Relaxed structures: Si/Si0.625Ge0.375 on Ge(001)

Each layer is strained to the substrate's lattice, and an alloy is one quasirandom cell.

A superlattice of the two layers (Ge16Si80), relaxed in r2SCAN:
96
Lattice="7.9903 0 0 0 7.9903 0 0 0 31.9895" pbc="T T T"
Si 3.985 0.004 0.649
Si 3.99 3.991 0.641
Si 0.01 0.006 0.658
Si 0.005 3.989 0.65
Si 2.001 0.006 1.979
Si 5.99 0.001 1.958
Si 2.001 3.989 1.968
Si 5.99 3.995 1.957
Si 1.999 2 3.294
Si 5.991 1.998 3.279
Si 1.999 5.991 3.283
Si 5.992 5.992 3.278
Si 3.998 1.998 4.605
Si 7.988 1.998 4.602
Si 3.996 5.992 4.601
Si 7.989 5.992 4.599
Si 3.996 -0.001 5.919
Si 7.989 -0.001 5.919
Si 3.997 3.996 5.92
Si 7.989 3.996 5.919
Si 1.998 0 7.237
Si 5.993 0 7.238
Si 1.998 3.995 7.237
Si 5.993 3.996 7.238
Si 1.998 1.998 8.555
Si 5.992 1.998 8.555
Si 1.999 5.993 8.555
Si 5.992 5.992 8.554
Si -0.001 1.998 9.872
Si 3.996 1.998 9.875
Si 3.997 5.992 9.874
Si 7.989 5.992 9.87
Si 3.998 -0.001 11.192
Si 0 3.997 11.189
Si 3.996 3.996 11.195
Si 7.988 7.989 11.186
Si 5.996 0 12.513
Si 1.995 3.997 12.508
Si 5.996 3.996 12.513
Si 1.994 7.989 12.499
Si 1.99 1.993 13.814
Si 6.001 1.998 13.833
Si 1.989 5.998 13.824
Si 6.002 5.993 13.834
Si 3.986 1.995 15.115
Si 3.992 5.997 15.125
Si 0.01 1.996 15.152
Si 0.004 5.995 15.163
Si 0.003 0.006 16.485
Ge 3.992 0.003 16.494
Si 0.03 3.99 16.466
Ge 3.964 3.994 16.474
Si 1.963 0.003 17.837
Si 6.026 0.024 17.828
Si 1.963 3.993 17.845
Ge 6.028 3.969 17.827
Si 1.982 1.991 19.166
Si 6.008 1.971 19.186
Si 1.98 5.999 19.156
Ge 6.01 6.019 19.196
Si 0.003 1.989 20.524
Si 3.992 1.987 20.461
Si 0.04 5.999 20.539
Si 3.957 6 20.481
Ge 3.986 0.002 21.849
Si 0.03 3.996 21.834
Ge 3.963 3.99 21.82
Si 0.008 7.987 21.862
Si 1.971 0.025 23.199
Si 1.971 3.97 23.197
Ge 6.019 4.027 23.193
Si 6.017 7.96 23.194
Si 1.981 1.993 24.52
Ge 6.01 1.971 24.547
Ge 2.008 5.997 24.541
Si 5.983 6.019 24.57
Ge 3.957 1.989 25.89
Si 4.012 6.002 25.897
Ge 0.041 1.99 25.954
Ge 7.971 6.002 25.959
Si 0.009 0.004 27.335
Si 0.029 3.993 27.305
Ge 3.966 4.02 27.272
Ge 3.986 7.967 27.304
Si 6.015 0.027 28.644
Ge 6.016 3.967 28.642
Si 1.976 4.005 28.662
Si 1.975 7.981 28.673
Si 1.997 1.998 29.978
Si 5.993 1.971 30.004
Si 1.991 5.992 29.998
Ge 6 6.02 30.008
Si 0.005 1.992 31.313
Si 3.989 1.992 31.306
Si 0.028 5.997 31.348
Si 3.967 5.997 31.331
